Relaxed surfaces of As2Ga2Te5 (P-3m1)

Miller indices refer to the conventional cell with roughly a = 4.1 Å, c = 16.8 Å. A slab's termination, or an adsorbate's site, needn't be the most stable one. Unless it was free, the lattice is the bulk crystal's, which may come from another functional.

A (0001) slab (4 As, 4 Ga and 10 Te atoms), relaxed in r2SCAN+rVV10:
18
Lattice="4.0535 0 0 0 7.0209 0 0 0 28.0039" pbc="T T F"
Te 1.427 0.795 6.962
Te 3.478 4.321 7.006
Ga 1.464 3.128 8.278
Ga 3.466 6.682 8.278
Te 0.117 2.419 10.486
Te 2.179 5.91 10.508
As 1.892 1.083 12.008
As 4.041 4.725 12.362
Te 2.057 3.542 14.047
Te 4.026 7.014 13.98
As 2.043 5.832 15.666
As 0.138 2.452 16.02
Te 1.913 1.116 17.542
Te 3.905 4.647 17.52
Ga 0.566 0.408 19.749
Ga 2.617 3.875 19.749
Te 2.606 6.236 21.022
Te 0.603 2.741 21.065
